Relaxed structures from a DFT study of Ag on Cu's site at the 1/2⟨110⟩ 60° dislocation in Cu (Fm-3m)

They can include metastable forms and reference structures, such as a clean host or a free molecule. Learned potentials proposed many of the starting structures, and made any amorphous part.

The defect in the dipole's cell (AgCu629), relaxed in PBEsol with the first 420 atoms held:
630
Lattice="38.3183 0 -0.6299 1.134 24.7042 0.6525 0 0 7.559" pbc="T T T"
Cu 37.302 9.267 -0.253
Cu 34.447 11.239 -0.177
Cu 31.819 0.883 -0.057
Cu 28.772 2.868 -0.083
Cu 25.798 4.902 -0.086
Cu 21.376 4.965 -0.121
Cu 16.905 5.121 -0.135
Cu 22.924 6.986 -0.073
Cu 27.272 6.958 -0.053
Cu 31.613 7.018 -0.056
Cu 18.603 7.118 -0.092
Cu 35.933 7.139 -0.117
Cu 33.022 9.123 -0.106
Cu 30.176 11.139 -0.064
Cu 31.607 13.244 -0.091
Cu 36.321 1.027 0.007
Cu 33.232 2.956 -0.027
Cu 37.722 3.107 0.033
Cu 30.205 4.933 -0.049
Cu 34.618 5.036 -0.019
Cu 24.434 9.028 -0.037
Cu 28.729 9.04 -0.048
Cu 20.152 9.137 -0.045
Cu 1.882 7.311 0.271
Cu 33.239 19.514 0.436
Cu 31.522 23.528 0.525
Cu 34.638 21.572 0.59
Cu 36.044 23.65 0.636
Cu 2.519 1.179 0.718
Cu 0.779 5.183 0.729
Cu 37.773 19.651 0.664
Cu 39.147 21.733 0.676
Cu 3.948 3.23 0.837
Cu 36.519 17.538 0.844
Cu 7.054 1.239 0.867
Cu 38.01 13.446 0.908
Cu 11.574 1.232 0.953
Cu 8.514 3.272 1.002
Cu 5.376 5.264 1.049
Cu 36.582 11.314 0.997
Cu 35.155 15.408 1.004
Cu 13.071 3.241 1.051
Cu 19.151 5.034 1.129
Cu 14.624 5.216 1.125
Cu 9.965 5.306 1.124
Cu 38.073 7.225 1.056
Cu 35.164 9.186 1.094
Cu 33.741 13.292 1.095
Cu 29.57 0.842 1.157
Cu 34.068 0.947 1.237
Cu 31.001 2.902 1.207
Cu 23.59 4.921 1.154
Cu 28.002 4.907 1.194
Cu 32.408 4.977 1.225
Cu 20.756 7.04 1.176
Cu 25.098 6.959 1.198
Cu 29.444 6.98 1.209
Cu 33.777 7.071 1.185
Cu 16.478 7.215 1.163
Cu 8.213 7.37 1.197
Cu 12.332 7.409 1.169
Cu 26.582 9.021 1.222
Cu 22.288 9.067 1.22
Cu 30.876 9.075 1.191
Cu 18.027 9.23 1.212
Cu 13.807 9.441 1.219
Cu 9.595 9.493 1.25
Cu 28.043 11.108 1.226
Cu 32.311 11.181 1.15
Cu 32.265 17.403 1.168
Cu 35.471 3.026 1.258
Cu 36.843 5.107 1.274
Cu 5.38 9.435 1.33
Cu 6.79 11.538 1.327
Cu 15.279 11.455 1.26
Cu 11.032 11.574 1.276
Cu 8.23 13.638 1.325
Cu 12.496 13.624 1.302
Cu 9.696 15.72 1.333
Cu 6.839 17.767 1.347
Cu 3.883 19.775 1.335
Cu 2.234 23.81 1.326
Cu 4.005 7.338 1.35
Cu 2.533 11.462 1.442
Cu 3.964 13.57 1.393
Cu 1.111 15.571 1.445
Cu 5.401 15.675 1.358
Cu 2.503 17.683 1.365
Cu 11.186 17.778 1.36
Cu 8.288 19.837 1.367
Cu 5.296 21.849 1.355
Cu 9.753 21.882 1.421
Cu 6.732 23.905 1.412
Cu 1.119 9.351 1.524
Cu 11.227 23.913 1.505
Cu 32.362 21.517 1.75
Cu 0.26 1.11 1.93
Cu 35.528 19.575 1.856
Cu 36.899 21.653 1.904
Cu 33.785 23.576 1.852
Cu 38.3 23.733 1.927
Cu 1.669 3.186 1.986
Cu 38.663 17.619 2.031
Cu 4.785 1.219 2.052
Cu 9.318 1.248 2.18
Cu 6.231 3.251 2.2
Cu 3.078 5.236 2.17
Cu 38.716 11.397 2.162
Cu 37.29 15.494 2.156
Cu 34.39 17.446 2.242
Cu 10.794 3.279 2.294
Cu 37.302 9.267 2.267
Cu 34.447 11.239 2.343
Cu 35.876 13.363 2.262
Cu 28.772 2.868 2.437
Cu 25.798 4.902 2.434
Cu 21.376 4.965 2.399
Cu 16.905 5.121 2.384
Cu 7.662 5.286 2.365
Cu 12.299 5.29 2.387
Cu 22.924 6.986 2.447
Cu 18.603 7.118 2.427
Cu 35.933 7.139 2.403
Cu 14.389 7.326 2.424
Cu 10.282 7.41 2.438
Cu 33.022 9.123 2.414
Cu 31.607 13.244 2.429
Cu 33.018 15.344 2.383
Cu 31.819 0.883 2.463
Cu 36.321 1.027 2.526
Cu 33.232 2.956 2.492
Cu 30.205 4.933 2.47
Cu 34.618 5.036 2.501
Cu 27.272 6.958 2.466
Cu 31.613 7.018 2.463
Cu 6.117 7.343 2.503
Cu 24.434 9.028 2.483
Cu 28.729 9.04 2.472
Cu 20.152 9.137 2.475
Cu 15.915 9.339 2.473
Cu 7.49 9.461 2.54
Cu 11.7 9.499 2.49
Cu 30.176 11.139 2.456
Cu 13.156 11.537 2.525
Cu 37.722 3.107 2.552
Cu 4.665 11.505 2.634
Cu 8.911 11.566 2.556
Cu 6.098 13.609 2.611
Cu 10.362 13.648 2.569
Cu 7.548 15.706 2.6
Cu 11.843 15.705 2.593
Cu 4.669 17.732 2.61
Cu 9.011 17.784 2.611
Cu 1.675 19.72 2.579
Cu 6.086 19.815 2.609
Cu 10.493 19.836 2.647
Cu 3.066 21.799 2.589
Cu 7.524 21.876 2.647
Cu 4.482 23.87 2.623
Cu 3.256 9.406 2.669
Cu 1.828 13.517 2.715
Cu 3.254 15.63 2.651
Cu 8.982 23.918 2.724
Cu 1.882 7.311 2.79
Cu 33.239 19.514 2.956
Cu 31.522 23.528 3.045
Cu 34.638 21.572 3.11
Cu 2.519 1.179 3.238
Cu 0.779 5.183 3.249
Cu 37.773 19.651 3.183
Cu 39.147 21.733 3.195
Cu 36.044 23.65 3.156
Cu 7.054 1.239 3.387
Cu 3.948 3.23 3.357
Cu 38.01 13.446 3.427
Cu 36.519 17.538 3.364
Cu 11.574 1.232 3.472
Cu 8.514 3.272 3.521
Cu 36.582 11.314 3.517
Cu 35.155 15.408 3.524
Cu 13.071 3.241 3.571
Cu 19.151 5.034 3.649
Cu 14.624 5.216 3.644
Cu 5.376 5.264 3.569
Cu 9.965 5.306 3.644
Cu 38.073 7.225 3.576
Cu 35.164 9.186 3.614
Cu 33.741 13.292 3.615
Cu 29.57 0.842 3.676
Cu 31.001 2.902 3.727
Cu 23.59 4.921 3.674
Cu 28.002 4.907 3.713
Cu 32.408 4.977 3.744
Cu 20.756 7.04 3.696
Cu 25.098 6.959 3.718
Cu 29.444 6.98 3.729
Cu 33.777 7.071 3.705
Cu 16.478 7.215 3.683
Cu 8.213 7.37 3.717
Cu 12.332 7.409 3.689
Cu 26.582 9.021 3.741
Cu 22.288 9.067 3.739
Cu 30.876 9.075 3.711
Cu 18.027 9.23 3.732
Cu 13.807 9.441 3.739
Cu 28.043 11.108 3.746
Cu 32.311 11.181 3.669
Cu 32.265 17.403 3.688
Cu 34.068 0.947 3.757
Cu 35.471 3.026 3.777
Cu 36.843 5.107 3.793
Cu 5.38 9.435 3.849
Cu 9.595 9.493 3.769
Cu 6.79 11.538 3.847
Cu 15.279 11.455 3.779
Cu 11.032 11.574 3.796
Cu 8.23 13.638 3.844
Cu 12.496 13.624 3.822
Cu 2.234 23.81 3.846
Cu 4.005 7.338 3.87
Cu 3.964 13.57 3.913
Cu 5.401 15.675 3.878
Cu 9.696 15.72 3.853
Cu 2.503 17.683 3.885
Cu 6.839 17.767 3.866
Cu 11.186 17.778 3.88
Cu 3.883 19.775 3.854
Cu 8.288 19.837 3.887
Cu 5.296 21.849 3.875
Cu 9.753 21.882 3.941
Cu 6.732 23.905 3.932
Cu 1.119 9.351 4.043
Cu 2.533 11.462 3.961
Cu 1.111 15.571 3.965
Cu 11.227 23.913 4.024
Cu 32.362 21.517 4.27
Cu 0.26 1.11 4.449
Cu 35.528 19.575 4.376
Cu 36.899 21.653 4.424
Cu 33.785 23.576 4.372
Cu 38.3 23.733 4.447
Cu 1.669 3.186 4.505
Cu 38.663 17.619 4.55
Cu 4.785 1.219 4.571
Cu 9.318 1.248 4.7
Cu 6.231 3.251 4.719
Cu 3.078 5.236 4.69
Cu 38.716 11.397 4.681
Cu 37.29 15.494 4.676
Cu 10.794 3.279 4.814
Cu 37.302 9.267 4.786
Cu 35.876 13.363 4.781
Cu 34.39 17.446 4.762
Cu 21.376 4.965 4.919
Cu 16.905 5.121 4.904
Cu 7.662 5.286 4.885
Cu 12.299 5.29 4.907
Cu 18.603 7.118 4.947
Cu 35.933 7.139 4.922
Cu 14.389 7.326 4.943
Cu 33.022 9.123 4.934
Cu 34.447 11.239 4.862
Cu 31.607 13.244 4.948
Cu 33.018 15.344 4.902
Cu 31.819 0.883 4.982
Cu 36.321 1.027 5.046
Cu 28.772 2.868 4.956
Cu 33.232 2.956 5.012
Cu 25.798 4.902 4.953
Cu 30.205 4.933 4.99
Cu 34.618 5.036 5.02
Cu 22.924 6.986 4.966
Cu 27.272 6.958 4.986
Cu 31.613 7.018 4.983
Cu 6.117 7.343 5.022
Cu 10.282 7.41 4.958
Cu 24.434 9.028 5.003
Cu 28.729 9.04 4.992
Cu 20.152 9.137 4.994
Cu 15.915 9.339 4.992
Cu 11.7 9.499 5.01
Cu 30.176 11.139 4.975
Cu 13.156 11.537 5.045
Cu 37.722 3.107 5.072
Cu 7.49 9.461 5.06
Cu 8.911 11.566 5.076
Cu 6.098 13.609 5.131
Cu 10.362 13.648 5.089
Cu 7.548 15.706 5.12
Cu 11.843 15.705 5.113
Cu 4.669 17.732 5.129
Cu 9.011 17.784 5.13
Cu 1.675 19.72 5.099
Cu 6.086 19.815 5.129
Cu 3.066 21.799 5.109
Cu 4.482 23.87 5.142
Cu 3.256 9.406 5.188
Cu 4.665 11.505 5.153
Cu 1.828 13.517 5.234
Cu 3.254 15.63 5.17
Cu 10.493 19.836 5.167
Cu 7.524 21.876 5.167
Cu 8.982 23.918 5.244
Cu 1.882 7.311 5.31
Cu 33.239 19.514 5.476
Cu 34.638 21.571 5.63
Cu 31.522 23.528 5.564
Cu 37.773 19.651 5.703
Cu 39.147 21.733 5.715
Cu 36.044 23.65 5.675
Cu 2.519 1.179 5.758
Cu 0.779 5.183 5.768
Cu 7.054 1.239 5.907
Cu 3.948 3.23 5.877
Cu 38.01 13.446 5.947
Cu 36.519 17.538 5.883
Cu 11.574 1.232 5.992
Cu 8.514 3.272 6.041
Cu 36.582 11.314 6.036
Cu 35.155 15.408 6.043
Cu 13.071 3.241 6.09
Cu 5.376 5.264 6.088
Cu 38.073 7.225 6.096
Cu 35.164 9.186 6.133
Cu 33.741 13.292 6.134
Cu 29.57 0.842 6.196
Cu 31.001 2.902 6.247
Cu 23.59 4.921 6.194
Cu 28.002 4.907 6.233
Cu 19.151 5.034 6.168
Cu 14.624 5.216 6.164
Cu 9.965 5.306 6.164
Cu 20.756 7.04 6.215
Cu 25.098 6.959 6.237
Cu 29.444 6.98 6.249
Cu 33.777 7.071 6.224
Cu 16.478 7.215 6.202
Cu 8.213 7.37 6.236
Cu 12.332 7.409 6.209
Cu 30.876 9.075 6.231
Cu 32.311 11.181 6.189
Cu 32.265 17.403 6.207
Cu 34.068 0.947 6.277
Cu 35.471 3.026 6.297
Cu 32.408 4.977 6.264
Cu 36.843 5.107 6.313
Cu 26.582 9.021 6.261
Cu 22.288 9.067 6.259
Cu 18.027 9.23 6.251
Cu 13.807 9.441 6.258
Cu 9.595 9.493 6.289
Cu 28.043 11.108 6.265
Cu 15.279 11.455 6.299
Cu 11.032 11.574 6.316
Cu 12.496 13.624 6.342
Cu 4.005 7.338 6.389
Cu 5.38 9.435 6.369
Cu 6.79 11.538 6.367
Cu 3.964 13.57 6.433
Cu 8.23 13.638 6.364
Cu 5.401 15.675 6.397
Cu 9.696 15.72 6.373
Cu 2.503 17.683 6.404
Cu 6.839 17.767 6.386
Cu 11.186 17.778 6.4
Cu 3.883 19.775 6.374
Cu 8.288 19.837 6.406
Cu 5.296 21.849 6.395
Cu 2.234 23.81 6.365
Cu 2.533 11.462 6.481
Cu 1.111 15.571 6.484
Cu 9.753 21.882 6.461
Cu 6.732 23.905 6.452
Cu 11.227 23.913 6.544
Cu 1.119 9.351 6.563
Cu 32.362 21.517 6.789
Cu 35.528 19.575 6.895
Cu 36.899 21.653 6.944
Cu 33.785 23.576 6.892
Cu 0.26 1.11 6.969
Cu 1.669 3.186 7.025
Cu 38.3 23.733 6.966
Cu 4.785 1.219 7.091
Cu 38.663 17.619 7.07
Cu 9.318 1.248 7.22
Cu 6.231 3.251 7.239
Cu 3.078 5.236 7.209
Cu 38.716 11.397 7.201
Cu 37.29 15.494 7.196
Cu 10.794 3.279 7.334
Cu 35.876 13.363 7.301
Cu 34.39 17.446 7.281
Cu 7.662 5.286 7.405
Cu 12.299 5.29 7.426
Cu 33.018 15.344 7.422
Cu 6.117 7.343 7.542
Cu 14.389 7.326 7.463
Cu 10.282 7.41 7.478
Cu 15.915 9.339 7.512
Cu 11.7 9.499 7.53
Cu 7.49 9.461 7.58
Cu 13.156 11.537 7.565
Cu 8.911 11.566 7.595
Cu 10.362 13.648 7.61
Cu 7.548 15.706 7.64
Cu 11.843 15.705 7.633
Cu 4.669 17.732 7.649
Cu 1.675 19.72 7.619
Cu 6.086 19.815 7.648
Cu 3.066 21.799 7.628
Cu 3.256 9.406 7.708
Cu 4.665 11.505 7.673
Cu 6.098 13.609 7.651
Cu 3.254 15.63 7.69
Cu 9.011 17.784 7.651
Cu 10.493 19.836 7.686
Cu 7.524 21.876 7.688
Cu 4.482 23.87 7.662
Cu 1.828 13.517 7.754
Cu 8.982 23.918 7.763
Cu 18.337 0.996 -0.261
Cu 27.325 0.83 -0.153
Cu 22.835 0.854 -0.225
Cu 19.852 2.971 -0.182
Cu 24.318 2.871 -0.145
Cu 25.913 11.093 -0.016
Cu 21.647 11.153 -0.004
Cu 23.119 13.174 0.029
Cu 27.36 13.183 -0.007
Cu 28.776 15.288 0.005
Cu 30.151 17.397 0.034
Cu 24.564 15.244 0.059
Cu 25.961 17.352 0.11
Cu 21.847 17.289 0.154
Cu 24.138 19.452 0.18
Cu 28.67 19.461 0.204
Cu 25.553 21.482 0.278
Cu 20.951 21.59 0.265
Cu 22.482 23.552 0.334
Cu 30.088 21.496 0.383
Cu 27.003 23.506 0.394
Cu 20.589 0.906 1.015
Cu 16.081 1.093 0.985
Cu 25.074 0.825 1.064
Cu 22.087 2.905 1.093
Cu 26.544 2.858 1.144
Cu 17.603 3.061 1.067
Cu 29.481 13.21 1.219
Cu 30.89 15.31 1.211
Cu 23.781 11.101 1.252
Cu 19.517 11.241 1.256
Cu 20.99 13.244 1.296
Cu 25.241 13.168 1.275
Cu 16.749 13.469 1.299
Cu 22.463 15.239 1.34
Cu 26.669 15.262 1.297
Cu 18.235 15.483 1.343
Cu 13.984 15.659 1.338
Cu 28.045 17.38 1.35
Cu 23.906 17.326 1.381
Cu 19.775 17.496 1.393
Cu 15.516 17.684 1.383
Cu 26.391 19.445 1.439
Cu 17.132 19.689 1.432
Cu 12.699 19.812 1.406
Cu 21.698 19.479 1.471
Cu 30.944 19.48 1.536
Cu 23.241 21.474 1.509
Cu 18.689 21.665 1.495
Cu 14.207 21.824 1.469
Cu 15.71 23.818 1.548
Cu 27.813 21.48 1.575
Cu 24.731 23.5 1.616
Cu 20.216 23.636 1.578
Cu 29.258 23.509 1.711
Cu 13.827 1.178 2.232
Cu 22.83 0.846 2.293
Cu 18.335 0.999 2.256
Cu 19.851 2.972 2.337
Cu 15.342 3.157 2.32
Cu 27.319 0.824 2.366
Cu 24.316 2.868 2.374
Cu 25.913 11.094 2.503
Cu 21.647 11.152 2.515
Cu 17.397 11.35 2.516
Cu 23.12 13.172 2.549
Cu 27.36 13.183 2.513
Cu 28.775 15.288 2.525
Cu 18.868 13.359 2.557
Cu 14.626 13.561 2.56
Cu 24.568 15.239 2.58
Cu 20.345 15.361 2.599
Cu 16.116 15.583 2.601
Cu 21.855 17.346 2.646
Cu 25.964 17.348 2.632
Cu 30.15 17.397 2.553
Cu 17.661 17.602 2.649
Cu 13.355 17.744 2.632
Cu 24.056 19.437 2.686
Cu 28.669 19.46 2.722
Cu 19.388 19.598 2.693
Cu 14.91 19.762 2.68
Cu 16.441 21.755 2.743
Cu 11.979 21.866 2.71
Cu 25.522 21.46 2.796
Cu 20.96 21.558 2.762
Cu 17.958 23.732 2.821
Cu 13.467 23.881 2.792
Cu 30.088 21.495 2.902
Cu 22.475 23.538 2.853
Cu 26.988 23.494 2.913
Cu 20.589 0.91 3.532
Cu 16.082 1.092 3.506
Cu 25.073 0.824 3.583
Cu 22.087 2.907 3.611
Cu 17.603 3.061 3.587
Cu 26.544 2.858 3.663
Cu 29.48 13.21 3.739
Cu 30.89 15.311 3.73
Cu 23.781 11.1 3.773
Cu 19.517 11.242 3.775
Cu 20.99 13.247 3.813
Cu 25.241 13.167 3.796
Cu 16.749 13.469 3.819
Cu 22.462 15.245 3.848
Cu 26.669 15.261 3.819
Cu 18.235 15.483 3.862
Cu 13.984 15.659 3.857
Cu 23.907 17.323 3.901
Cu 28.046 17.38 3.87
Cu 19.775 17.495 3.911
Cu 15.516 17.684 3.902
Cu 26.397 19.443 3.95
Cu 21.704 19.472 3.903
Cu 17.133 19.69 3.947
Cu 12.699 19.812 3.926
Cu 23.238 21.47 4.039
Cu 18.689 21.667 4.008
Cu 14.207 21.824 3.99
Cu 30.944 19.48 4.055
Cu 27.816 21.479 4.091
Cu 24.728 23.499 4.136
Cu 20.213 23.644 4.088
Cu 15.71 23.818 4.069
Cu 29.259 23.509 4.229
Cu 22.834 0.856 4.812
Cu 18.337 0.997 4.778
Cu 13.826 1.178 4.751
Cu 15.342 3.157 4.84
Cu 27.324 0.829 4.885
Cu 24.317 2.872 4.893
Cu 19.852 2.972 4.857
Cu 25.913 11.093 5.023
Cu 21.646 11.153 5.034
Cu 17.396 11.348 5.036
Cu 27.36 13.183 5.033
Cu 28.776 15.288 5.045
Cu 23.119 13.175 5.068
Cu 18.866 13.354 5.077
Cu 14.625 13.561 5.08
Cu 24.565 15.242 5.101
Cu 20.34 15.346 5.118
Cu 16.115 15.582 5.121
Cu 21.849 17.297 5.139
Cu 30.151 17.397 5.073
Cu 25.961 17.351 5.154
Cu 17.66 17.6 5.168
Cu 13.355 17.744 5.151
Cu 24.143 19.446 5.189
Cu 28.671 19.46 5.241
Cu 19.361 19.598 5.201
Cu 14.911 19.762 5.2
Cu 11.979 21.866 5.229
Cu 25.554 21.478 5.312
Cu 20.944 21.604 5.256
Cu 16.444 21.754 5.263
Cu 17.962 23.73 5.342
Cu 13.467 23.882 5.311
Cu 30.09 21.496 5.421
Cu 27.003 23.504 5.431
Cu 22.48 23.556 5.371
Cu 16.082 1.091 6.025
Cu 25.083 0.836 6.103
Cu 20.59 0.91 6.053
Cu 22.088 2.907 6.132
Cu 17.603 3.06 6.107
Cu 26.547 2.862 6.183
Cu 30.89 15.311 6.25
Cu 23.781 11.101 6.292
Cu 19.517 11.24 6.295
Cu 20.989 13.243 6.334
Cu 25.241 13.168 6.315
Cu 29.481 13.21 6.258
Cu 16.748 13.468 6.338
Cu 26.669 15.261 6.338
Cu 22.459 15.244 6.373
Cu 18.233 15.478 6.382
Cu 13.984 15.658 6.377
Cu 23.894 17.333 6.421
Cu 28.047 17.38 6.39
Cu 19.771 17.48 6.431
Cu 15.516 17.684 6.422
Cu 12.699 19.812 6.446
Cu 26.406 19.448 6.475
Ag 21.753 19.487 6.466
Cu 17.132 19.689 6.469
Cu 18.697 21.663 6.532
Cu 14.208 21.824 6.509
Cu 30.944 19.48 6.575
Cu 23.312 21.539 6.555
Cu 27.822 21.484 6.612
Cu 20.218 23.639 6.615
Cu 15.711 23.818 6.588
Cu 24.756 23.528 6.656
Cu 29.263 23.512 6.75
Cu 13.826 1.178 7.271
Cu 15.342 3.158 7.359
Cu 17.396 11.347 7.556
Cu 18.866 13.353 7.597
Cu 14.625 13.561 7.6
Cu 20.339 15.343 7.64
Cu 16.115 15.582 7.641
Cu 17.659 17.6 7.689
Cu 13.355 17.744 7.671
Cu 19.359 19.599 7.744
Cu 14.911 19.762 7.72
Cu 11.979 21.866 7.749
Cu 16.444 21.754 7.782
Cu 13.467 23.882 7.831
Cu 17.962 23.73 7.861
